Relaxed surfaces of LaCaNiTaO6 (P21)

Miller indices refer to the conventional cell with roughly a = 5.5 Å, b = 5.6 Å, c = 7.9 Å, beta = 90.2°. A slab's termination, or an adsorbate's site, needn't be the most stable one. Unless it was free, the lattice is the bulk crystal's, which may come from another functional.

A (102) slab (24 Ca, 24 La, 24 Ni, 144 O and 24 Ta atoms), relaxed in r2SCAN+U with the first 80 atoms held:
240
Lattice="5.6325 0 0 0 27.214 0 0 0 36.3836" pbc="T T F"
O 1.122 1.586 15.16
O 1.122 15.193 15.16
O 4.005 1.189 15.484
O 3.003 3.948 15.501
O 4.005 14.796 15.484
O 3.003 17.555 15.501
Ca 5.361 3.42 15.807
Ni 0 6.883 15.763
La 0.226 10.338 15.764
Ca 5.361 17.027 15.807
Ni 0 20.49 15.763
La 0.226 23.945 15.764
Ta 5.63 0.154 15.886
Ta 5.63 13.761 15.886
O 2.706 9.896 16.004
O 2.706 23.503 16.004
O 1.577 12.544 16.139
O 1.577 26.151 16.139
O 4.481 12.205 16.42
O 4.481 25.812 16.42
O 1.665 6.137 16.763
O 1.665 19.744 16.763
O 4.394 5.798 17.045
O 4.394 19.405 17.045
O 5.522 8.447 17.18
O 5.522 22.054 17.18
Ta 2.813 4.581 17.297
Ta 2.813 18.188 17.297
Ca 2.545 1.316 17.377
La 3.043 8.005 17.42
Ni 2.817 11.46 17.421
Ca 2.545 14.923 17.377
La 3.043 21.612 17.42
Ni 2.817 25.067 17.421
O 0.186 0.787 17.682
O 1.189 3.547 17.7
O 0.186 14.394 17.682
O 1.189 17.154 17.7
O 3.938 3.15 18.023
O 3.938 16.757 18.023
O 1.122 10.682 18.361
O 1.122 24.289 18.361
O 4.005 10.285 18.684
O 3.003 13.045 18.701
O 4.005 23.892 18.684
O 3.003 26.652 18.701
Ni 0 2.372 18.963
La 0.226 5.827 18.964
Ca 5.361 12.516 19.007
Ni 0 15.979 18.963
La 0.226 19.434 18.964
Ca 5.361 26.123 19.007
Ta 5.63 9.251 19.086
Ta 5.63 22.858 19.086
O 2.706 5.385 19.204
O 2.706 18.992 19.204
O 1.577 8.034 19.339
O 1.577 21.641 19.339
O 4.481 7.695 19.621
O 4.481 21.302 19.621
O 1.665 1.627 19.963
O 1.665 15.234 19.963
O 4.394 1.288 20.245
O 4.394 14.895 20.245
O 5.522 3.936 20.38
O 5.522 17.543 20.38
Ta 2.813 0.071 20.497
Ta 2.813 13.678 20.497
La 3.043 3.494 20.62
Ni 2.817 6.949 20.621
Ca 2.545 10.412 20.577
La 3.043 17.101 20.62
Ni 2.817 20.556 20.621
Ca 2.545 24.019 20.577
O 0.186 9.884 20.882
O 1.189 12.643 20.9
O 0.186 23.491 20.882
O 1.189 26.25 20.9
O 3.938 12.246 21.223
O 3.938 25.853 21.223
Ni 2.353 11.145 8.403
Ni 2.353 24.751 8.403
O 0.711 8.055 8.48
O 0.71 21.662 8.48
O 0.535 10.884 8.669
O 0.535 24.491 8.669
O 3.55 9.917 9.148
O 2.988 12.777 9.101
O 3.55 23.524 9.148
O 2.988 26.384 9.101
La 0.37 5.907 9.451
Ta 5.299 9.231 9.463
La 0.37 19.514 9.451
Ta 5.299 22.838 9.463
Ca 5.391 12.794 9.615
Ca 5.39 26.401 9.615
O 2.588 5.36 9.721
O 2.588 18.967 9.721
O 4.598 7.581 10.337
O 4.598 21.188 10.337
O 1.62 1.486 10.422
O 1.62 15.093 10.422
O 4.366 1.129 10.58
O 4.366 14.736 10.58
O 5.384 4.059 10.756
O 5.385 17.666 10.756
Ta 2.791 0.049 10.854
La 3.026 3.44 10.942
Ta 2.792 13.656 10.854
La 3.026 17.047 10.942
Ni 2.937 6.773 11.136
Ni 2.937 20.38 11.136
O 0.289 9.748 11.185
O 0.289 23.355 11.185
Ca 2.508 10.42 11.258
Ca 2.508 24.027 11.258
O 1.203 12.524 11.358
O 1.203 26.131 11.358
O 3.971 12.18 11.64
O 3.971 25.787 11.64
O 1.071 6.174 11.921
O 1.071 19.781 11.921
O 2.935 8.422 12.326
O 2.935 22.029 12.326
O 3.949 5.7 12.449
O 3.949 19.307 12.449
La 0.214 1.26 12.518
La 0.214 14.867 12.518
Ca 5.358 7.97 12.618
Ni 5.619 11.399 12.572
Ca 5.358 21.578 12.618
Ni 5.619 25.006 12.572
Ta 5.602 4.676 12.657
Ta 5.602 18.284 12.657
O 2.708 0.79 12.8
O 2.708 14.397 12.8
O 1.575 3.467 12.866
O 1.575 17.074 12.866
O 4.488 3.102 13.195
O 4.488 16.709 13.195
O 1.666 10.635 13.557
O 1.666 24.242 13.557
O 4.4 10.263 13.805
O 4.4 23.87 13.805
O 5.52 12.954 13.984
O 5.52 26.561 13.984
Ta 2.81 9.066 14.135
Ta 2.81 22.673 14.135
Ni 2.812 2.373 14.195
Ca 2.504 5.821 14.235
La 3.041 12.546 14.209
Ni 2.812 15.98 14.195
Ca 2.504 19.428 14.235
La 3.041 26.153 14.209
O 0.209 5.296 14.48
O 1.176 8.068 14.538
O 0.209 18.903 14.48
O 1.176 21.675 14.538
O 3.927 7.658 14.861
O 3.927 21.265 14.861
O 1.11 6.174 21.523
O 1.11 19.781 21.523
O 3.992 5.764 21.845
O 3.992 19.371 21.845
O 3.025 8.536 21.903
O 3.025 22.143 21.903
Ca 5.32 8.011 22.149
Ca 5.32 21.618 22.149
La 0.225 1.286 22.175
Ta 5.626 4.766 22.248
Ni 5.628 11.459 22.189
La 0.225 14.893 22.175
Ta 5.626 18.373 22.248
Ni 5.628 25.066 22.189
O 2.704 0.878 22.4
O 2.704 14.485 22.4
O 1.584 3.569 22.579
O 1.584 17.176 22.579
O 4.482 3.197 22.826
O 4.482 16.804 22.826
O 1.672 10.73 23.189
O 1.672 24.337 23.189
O 4.392 10.364 23.518
O 4.392 23.972 23.518
O 5.524 13.042 23.583
O 5.524 26.649 23.583
Ta 2.786 9.155 23.726
Ta 2.786 22.762 23.726
Ni 2.803 2.433 23.811
Ca 2.542 5.861 23.766
Ni 2.803 16.04 23.811
Ca 2.542 19.468 23.766
O 1.133 8.132 23.935
La 3.03 12.572 23.866
O 1.133 21.739 23.935
La 3.031 26.179 23.866
O 0.119 5.41 24.058
O 0.119 19.017 24.058
O 3.887 7.658 24.463
O 3.887 21.265 24.463
O 1.154 1.652 24.743
O 1.154 15.259 24.743
O 4.02 1.308 25.025
O 4.02 14.915 25.025
Ca 5.324 3.412 25.125
Ca 5.324 17.019 25.125
O 3.105 4.084 25.199
Ni 0.121 7.059 25.248
O 3.105 17.691 25.199
Ni 0.121 20.666 25.248
La 0.209 10.392 25.442
La 0.209 23.999 25.442
Ta 5.608 0.176 25.529
Ta 5.608 13.783 25.529
O 2.568 9.773 25.628
O 2.568 23.38 25.628
O 1.55 12.703 25.804
O 1.55 26.31 25.804
O 1.782 6.251 26.047
O 4.436 12.346 25.962
O 1.782 19.858 26.047
O 4.436 25.953 25.962
O 5.404 8.472 26.663
O 5.404 22.079 26.663
Ca 2.574 1.038 26.768
Ca 2.574 14.645 26.768
Ta 2.483 4.601 26.921
La 3.187 7.925 26.932
Ta 2.483 18.208 26.921
La 3.187 21.532 26.932
O 0.734 3.915 27.235
O 0.734 17.522 27.235
O 0.172 1.055 27.283
O 0.172 14.662 27.283
O 3.351 2.948 27.714
O 3.351 16.555 27.714
O 3.527 5.777 27.903
O 3.527 19.384 27.903
Ni 5.169 2.687 27.981
Ni 5.169 16.294 27.981

A (11-2) slab (24 Ca, 24 La, 24 Ni, 144 O and 24 Ta atoms), relaxed in r2SCAN+U with the first 92 atoms held:
240
Lattice="11.1313 0 0 -0.2404 15.7858 0 0 0 32.817" pbc="T T F"
O 3.138 0.659 13.403
O 8.736 1.358 13.402
O 0.761 5.497 13.428
O 3.018 8.552 13.403
O 8.616 9.251 13.402
O 0.641 13.389 13.428
O 6.109 0.641 13.841
O 9.249 4.645 13.83
O 5.989 8.534 13.841
O 9.129 12.538 13.83
O 3.696 5.277 13.861
O 3.576 13.17 13.861
O 0.326 0.79 14.006
O 0.206 8.682 14.006
O 2.023 2.962 14.532
O 1.902 10.855 14.532
Ca 10.524 2.884 14.829
Ca 10.404 10.777 14.829
Ta 1.976 1.046 14.943
Ca 10.439 6.732 14.944
Ta 1.855 8.939 14.943
Ca 10.319 14.625 14.944
O 7.115 2.973 14.952
Ni 1.971 4.996 15.001
Ni 7.587 5.004 15.041
O 8.067 7.043 15.025
O 6.995 10.866 14.952
Ni 1.85 12.889 15.001
Ni 7.466 12.896 15.041
O 7.946 14.936 15.025
Ta 7.705 1.056 15.096
La 4.718 3.22 15.109
Ta 7.585 8.949 15.096
La 4.598 11.113 15.109
La 4.61 7.099 15.157
La 4.49 14.992 15.157
O 1.986 7.016 15.499
O 1.866 14.908 15.499
O 3.68 1.309 16.092
O 3.56 9.202 16.092
O 9.163 1.58 16.22
O 0.288 4.635 16.195
O 5.886 5.334 16.193
O 9.042 9.473 16.22
O 0.168 12.528 16.195
O 5.766 13.227 16.193
O 6.519 0.728 16.622
O 3.259 4.617 16.632
O 6.399 8.621 16.622
O 3.139 12.51 16.632
O 0.966 1.36 16.653
O 0.846 9.253 16.653
O 8.608 4.766 16.798
O 8.488 12.658 16.798
O 10.304 6.938 17.324
O 10.184 14.831 17.324
Ca 7.674 6.86 17.621
Ca 7.554 14.753 17.621
Ca 7.709 2.815 17.736
Ta 10.257 5.022 17.734
O 4.265 6.949 17.744
Ca 7.589 10.708 17.736
Ta 10.137 12.915 17.734
O 4.145 14.842 17.744
Ni 4.857 1.087 17.833
Ni 10.372 1.079 17.792
O 5.337 3.126 17.817
Ni 4.737 8.979 17.833
Ni 10.252 8.972 17.792
O 5.217 11.019 17.817
La 1.88 3.182 17.948
Ta 4.855 5.032 17.888
La 1.868 7.196 17.901
La 1.76 11.075 17.948
Ta 4.735 12.925 17.888
La 1.748 15.089 17.901
O 10.388 3.099 18.29
O 10.267 10.991 18.29
O 0.83 5.285 18.883
O 0.71 13.178 18.883
O 8.689 0.718 18.987
O 3.157 1.417 18.985
O 6.313 5.556 19.012
O 8.569 8.611 18.987
O 3.036 9.31 18.985
O 6.192 13.449 19.012
O 0.53 0.7 19.424
O 3.669 4.704 19.414
O 9.247 5.336 19.445
O 0.409 8.593 19.424
O 3.549 12.597 19.414
O 9.127 13.229 19.445
O 8.928 1.055 8.036
O 8.807 8.948 8.037
O 0.552 0.671 8.371
O 5.821 0.974 8.435
O 0.431 8.564 8.371
O 5.701 8.867 8.435
O 9.342 4.978 8.463
O 9.222 12.871 8.463
Ta 7.523 1.094 9.237
La 10.173 3.011 9.213
Ta 7.403 8.987 9.237
La 10.053 10.904 9.213
La 10.006 6.992 9.298
La 9.886 14.885 9.298
O 7.426 3.029 9.401
O 7.306 10.922 9.401
O 1.691 2.927 9.455
Ni 7.625 4.985 9.536
O 2.481 6.919 9.49
O 1.57 10.821 9.454
Ni 7.505 12.878 9.536
O 2.361 14.812 9.49
Ta 1.927 0.92 9.596
Ta 1.807 8.813 9.596
Ca 5.079 2.804 9.659
Ni 1.957 4.925 9.72
O 7.512 7.015 9.722
Ca 4.812 7.2 9.679
Ca 4.959 10.696 9.659
Ni 1.837 12.818 9.72
O 7.392 14.908 9.721
Ca 4.692 15.093 9.679
O 5.693 4.907 10.429
O 5.573 12.8 10.429
O 3.669 1.315 10.488
O 0.259 5.303 10.535
O 3.549 9.208 10.488
O 0.139 13.196 10.535
O 9.18 1.308 10.63
O 9.059 9.201 10.63
O 6.475 1.175 11.109
O 6.355 9.068 11.109
O 0.997 0.688 11.164
O 8.742 4.717 11.168
O 0.877 8.581 11.164
O 8.622 12.609 11.168
O 3.035 4.689 11.283
O 2.915 12.582 11.283
O 4.655 6.924 11.917
O 4.535 14.817 11.917
Ca 2.129 6.789 12.141
Ca 2.009 14.682 12.141
Ni 10.402 1.043 12.249
Ca 2.122 2.759 12.156
O 10.901 3.089 12.228
Ta 4.753 5.013 12.171
O 9.87 6.926 12.196
La 7.527 7.159 12.239
Ni 10.282 8.936 12.249
Ca 2.002 10.652 12.156
O 10.781 10.982 12.228
Ta 4.633 12.906 12.171
O 9.75 14.818 12.196
La 7.407 15.052 12.239
Ni 4.812 1.014 12.26
La 7.542 3.033 12.282
Ta 10.411 4.986 12.267
Ni 4.692 8.907 12.26
La 7.422 10.926 12.282
Ta 10.291 12.879 12.267
O 4.881 3.055 12.566
O 4.761 10.948 12.566
O 6.425 5.208 13.241
O 6.305 13.101 13.241
O 5.888 0.814 19.648
O 5.768 8.707 19.648
O 7.558 2.997 20.109
O 7.438 10.89 20.109
Ca 4.981 2.914 20.313
Ca 4.861 10.807 20.313
Ca 4.831 6.789 20.546
Ca 4.711 14.682 20.546
Ta 7.563 1.083 20.58
O 1.553 3.04 20.562
Ni 2.018 5.063 20.578
Ni 7.554 5.052 20.595
O 2.453 7.112 20.592
Ta 7.443 8.976 20.58
O 1.433 10.933 20.562
Ni 7.434 12.945 20.595
Ni 1.897 12.956 20.578
O 2.332 15.005 20.592
Ta 2.093 1.136 20.668
La 10.232 3.341 20.718
La 10.182 7.085 20.73
Ta 1.973 9.029 20.668
La 10.112 11.234 20.718
La 10.062 14.978 20.73
O 7.57 7.063 21.184
O 7.45 14.956 21.184
O 9.302 1.339 21.607
O 5.814 4.719 21.645
O 9.182 9.232 21.607
O 5.694 12.612 21.645
O 3.623 1.63 21.731
O 0.35 5.33 21.727
O 3.503 9.523 21.731
O 0.23 13.223 21.727
O 8.81 4.673 22.202
O 8.689 12.566 22.202
O 1.062 0.878 22.326
O 6.626 1.463 22.346
O 3.112 4.905 22.318
O 0.942 8.771 22.326
O 6.505 9.356 22.346
O 2.992 12.797 22.318
Ca 2.082 6.783 22.989
Ca 1.962 14.676 22.989
Ni 4.876 1.193 23.1
Ca 2.008 3.176 23.133
O 4.564 7.014 23.112
Ni 4.756 9.086 23.1
Ca 1.888 11.068 23.133
O 4.443 14.907 23.112
Ta 4.879 4.942 23.212
O 10.094 7.013 23.218
Ta 4.759 12.835 23.212
O 9.974 14.906 23.218
Ni 10.347 1.154 23.314
O 10.764 3.138 23.318
Ni 10.227 9.047 23.314
O 10.644 11.031 23.318
Ta 10.56 5.089 23.61
Ta 10.44 12.982 23.61
La 7.767 7.067 23.675
La 7.646 14.959 23.675
O 4.581 3.128 23.794
La 7.854 3.19 23.83
O 4.461 11.02 23.794
La 7.734 11.083 23.83
O 6.347 5.236 24.368
O 1.102 5.269 24.386
O 6.226 13.129 24.368
O 0.982 13.162 24.386
O 8.688 1.191 24.456
O 8.568 9.084 24.456
O 9.149 4.997 24.831
O 9.029 12.89 24.831
